Relaxed surfaces of Rh2As (Fm-3m)

Miller indices refer to the conventional cell with roughly a = 5.7 Å. A slab's termination, or an adsorbate's site, needn't be the most stable one. Unless it was free, the lattice is the bulk crystal's, which may come from another functional.

A (111) slab (5 As and 10 Rh atoms), relaxed in r2SCAN:
15
Lattice="4.0246 0 0 -2.0123 3.4854 0 0 0 29.1272" pbc="T T F"
Rh 2.012 1.162 7.28
As 0 0 7.971
Rh 0 2.324 8.832
Rh 0 0 10.445
As 0 2.324 11.275
Rh 2.012 1.162 12.089
Rh 0 2.324 13.737
As 2.012 1.162 14.564
Rh 0 0 15.391
Rh 2.012 1.162 17.038
As 0 0 17.852
Rh 0 2.324 18.682
Rh 0 0 20.295
As 0 2.324 21.156
Rh 2.012 1.162 21.847

A (110) slab (8 As and 16 Rh atoms), relaxed in r2SCAN:
24
Lattice="4.0246 0 0 0 5.6916 0 0 0 28.426" pbc="T T F"
As 0 0 7.166
Rh 2.012 1.42 7.253
Rh 2.012 4.272 7.253
Rh 0 1.416 9.191
As 2.012 2.846 9.189
Rh 0 4.275 9.191
As 0 0 11.193
Rh 2.012 1.421 11.192
Rh 2.012 4.27 11.192
Rh 0 1.422 13.206
As 2.012 2.846 13.207
Rh 0 4.27 13.206
As 0 0 15.219
Rh 2.012 1.424 15.221
Rh 2.012 4.268 15.221
Rh 0 1.425 17.234
As 2.012 2.846 17.233
Rh 0 4.267 17.234
As 0 0 19.237
Rh 2.012 1.429 19.235
Rh 2.012 4.262 19.235
Rh 0 1.426 21.173
Rh 0 4.266 21.173
As 2.012 2.846 21.26

A (100) slab (10 As and 20 Rh atoms), relaxed in r2SCAN:
30
Lattice="5.6916 0 0 0 5.6916 0 0 0 28.569" pbc="T T F"
As 0 0 7.477
Rh 1.461 1.461 8.655
Rh 4.231 1.461 8.655
Rh 1.461 4.231 8.655
Rh 4.231 4.231 8.655
As 2.846 0 10.015
As 0 2.846 10.015
Rh 1.422 1.423 11.456
Rh 4.27 1.423 11.456
Rh 1.422 4.269 11.456
Rh 4.27 4.269 11.456
As 0 0 12.866
As 2.846 2.846 12.867
Rh 1.422 1.423 14.285
Rh 4.269 1.423 14.285
Rh 1.422 4.269 14.285
Rh 4.269 4.269 14.285
As 2.846 0 15.702
As 0 2.846 15.703
Rh 1.422 1.423 17.113
Rh 4.27 1.423 17.113
Rh 1.422 4.268 17.113
Rh 4.27 4.268 17.113
As 0 0 18.554
As 2.846 2.846 18.554
Rh 1.461 1.385 19.914
Rh 4.231 1.385 19.914
Rh 1.461 4.306 19.914
Rh 4.231 4.306 19.914
As 0 2.846 21.092

A (331) slab (10 As and 20 Rh atoms), relaxed in r2SCAN:
30
Lattice="4.0246 0 0 2.0123 8.7714 0 0 0 26.7446" pbc="T T F"
Rh 2.012 1.327 7.297
As 2.012 8.755 7.525
Rh 4.025 7.366 7.916
Rh 4.025 4.636 8.527
As 2.012 3.248 8.758
Rh 4.025 1.861 9.141
Rh 2.012 7.852 9.803
As 4.025 6.459 10.129
Rh 2.012 5.075 10.438
Rh 2.012 2.322 11.069
As 4.025 0.936 11.407
Rh 4.025 8.322 11.744
Rh 4.025 5.543 12.398
As 2.012 4.148 12.714
Rh 4.025 2.768 13.045
Rh 4.025 0.002 13.699
As 4.025 7.393 14.031
Rh 2.012 5.998 14.347
Rh 2.012 3.219 15
As 4.025 1.834 15.338
Rh 2.012 0.448 15.676
Rh 4.025 6.466 16.306
As 2.012 5.082 16.616
Rh 4.025 3.689 16.942
Rh 4.025 0.909 17.603
As 4.025 8.293 17.987
Rh 2.012 6.906 18.218
Rh 2.012 4.175 18.828
As 4.025 2.786 19.219
Rh 2.012 1.443 19.447

A (210) slab (20 As and 40 Rh atoms), relaxed in r2SCAN:
60
Lattice="6.9708 0 0 -2.3236 10.3914 0 0 0 27.0668" pbc="T T F"
As -0.049 3.108 7.858
As 2.274 8.303 7.858
Rh 2.093 2.106 8.149
Rh 4.417 7.302 8.149
Rh 4.662 2.574 8.518
Rh -1.114 5.147 8.53
Rh 0.015 7.769 8.518
Rh 1.21 10.343 8.53
As 3.511 4.675 8.986
As -1.137 9.871 8.986
Rh 0.019 1.532 9.748
Rh 1.212 4.124 9.722
Rh 2.343 6.728 9.748
Rh 3.536 9.32 9.722
As 4.667 1.021 10.369
As 0.02 6.216 10.369
Rh 2.296 0.532 10.959
Rh 3.466 3.127 10.965
Rh 4.62 5.728 10.959
Rh -1.181 8.322 10.965
As 1.148 2.605 11.658
As 3.472 7.801 11.658
Rh 5.792 2.076 12.269
Rh -0.013 4.686 12.263
Rh 1.145 7.271 12.269
Rh 2.311 9.882 12.263
As 4.639 4.159 12.866
As -0.008 9.355 12.866
Rh 1.161 1.032 13.533
Rh 2.324 3.644 13.534
Rh 3.485 6.228 13.533
Rh 4.648 8.84 13.534
As 5.817 0.517 14.2
As 1.17 5.713 14.2
Rh 4.664 2.6 14.798
Rh -1.149 5.186 14.804
Rh 0.017 7.796 14.798
Rh 1.174 10.382 14.804
As 2.337 2.071 15.409
As 4.661 7.267 15.409
Rh 0.019 1.549 16.102
Rh 1.189 4.144 16.108
Rh 2.343 6.745 16.102
Rh 3.513 9.339 16.108
As 5.789 3.655 16.698
As 1.142 8.851 16.698
Rh 2.273 0.552 17.345
Rh 3.466 3.144 17.319
Rh 4.597 5.748 17.345
Rh -1.181 8.34 17.319
As 6.946 0.001 18.081
As 2.298 5.197 18.081
Rh 5.794 2.103 18.549
Rh -0.048 4.725 18.537
Rh 1.147 7.298 18.549
Rh 2.276 9.92 18.537
Rh 1.392 2.57 18.918
Rh 3.716 7.765 18.918
As 3.535 1.569 19.209
As -1.113 6.764 19.209
